Relaxed structures: Ta(110) on LiCl(001) (rock salt structure)

The metal film is strained to fit the substrate, and the learned potential PET-MAD placed it. DFT then relaxed the substrate's upper half and the film's two nearest planes, with the rest of the film rigid.

The substrate's slab alone (24 Cl and 24 Li atoms), relaxed in r2SCAN+rVV10:
48
Lattice="3.592 7.184 0 -7.184 7.184 0 0 0 28.4737" pbc="T T F"
Cl -1.797 5.385 5.5
Cl 1.795 5.385 5.5
Cl -5.389 8.977 5.5
Cl -1.797 8.977 5.5
Cl 1.795 8.977 5.5
Cl -1.797 12.569 5.5
Li -0.002 3.589 5.667
Li -3.594 7.181 5.667
Li -0.002 7.181 5.667
Li 3.59 7.181 5.667
Li -3.594 10.773 5.667
Li -0.002 10.773 5.667
Cl 0 0 8.105
Li -1.796 1.796 8.105
Cl -3.592 3.592 8.105
Cl 0 3.592 8.105
Li -5.388 5.388 8.105
Li -1.796 5.388 8.105
Li 1.796 5.388 8.105
Cl -3.592 7.184 8.105
Cl 0 7.184 8.105
Li -5.388 8.98 8.105
Li -1.796 8.98 8.105
Cl -3.592 10.776 8.105
Cl -1.802 5.384 10.638
Cl 1.79 5.385 10.638
Cl -5.394 8.976 10.638
Cl -1.801 8.976 10.638
Cl 1.79 8.976 10.638
Cl -1.802 12.568 10.638
Li -0.006 3.588 10.696
Li -3.598 7.18 10.696
Li -0.006 7.18 10.696
Li 3.586 7.18 10.696
Li -3.598 10.772 10.696
Li -0.006 10.772 10.696
Li -1.8 5.385 13.073
Li 1.792 5.385 13.073
Li -5.391 8.977 13.073
Li -1.8 8.977 13.073
Li 1.792 8.977 13.073
Li -1.799 12.569 13.073
Cl -0.007 3.588 13.239
Cl -3.599 7.18 13.239
Cl -0.007 7.18 13.239
Cl 3.585 7.18 13.239
Cl -3.599 10.772 13.239
Cl -0.007 10.772 13.239

The strained film alone (40 Ta atoms), relaxed in r2SCAN+rVV10:
40
Lattice="3.592 7.184 0 -7.184 7.184 0 0 0 28.4737" pbc="T T F"
Ta -0.189 0.267 15.64
Ta 0.17 3.14 15.64
Ta -2.345 4.577 15.64
Ta -4.859 6.014 15.64
Ta 0.529 6.014 15.64
Ta -1.985 7.451 15.64
Ta -4.5 8.887 15.64
Ta 0.888 8.887 15.64
Ta -1.626 10.324 15.64
Ta -4.141 11.761 15.64
Ta -1.268 2.418 17.872
Ta -3.782 3.855 17.872
Ta 1.606 3.855 17.872
Ta -0.908 5.292 17.872
Ta -3.423 6.729 17.872
Ta 1.965 6.729 17.872
Ta -5.937 8.166 17.872
Ta -0.549 8.166 17.872
Ta -3.064 9.602 17.872
Ta -2.704 12.476 17.872
Ta -0.188 0.26 20.185
Ta 0.171 3.133 20.185
Ta -2.343 4.57 20.185
Ta -4.858 6.007 20.185
Ta 0.53 6.007 20.185
Ta -1.984 7.444 20.185
Ta -4.498 8.88 20.185
Ta 0.89 8.88 20.185
Ta -1.625 10.317 20.185
Ta -4.139 11.754 20.185
Ta -1.266 2.415 22.515
Ta -3.78 3.852 22.515
Ta 1.608 3.852 22.515
Ta -0.907 5.288 22.515
Ta -3.421 6.725 22.515
Ta 1.967 6.725 22.515
Ta -5.935 8.162 22.515
Ta -0.547 8.162 22.515
Ta -3.062 9.599 22.515
Ta -2.703 12.472 22.515
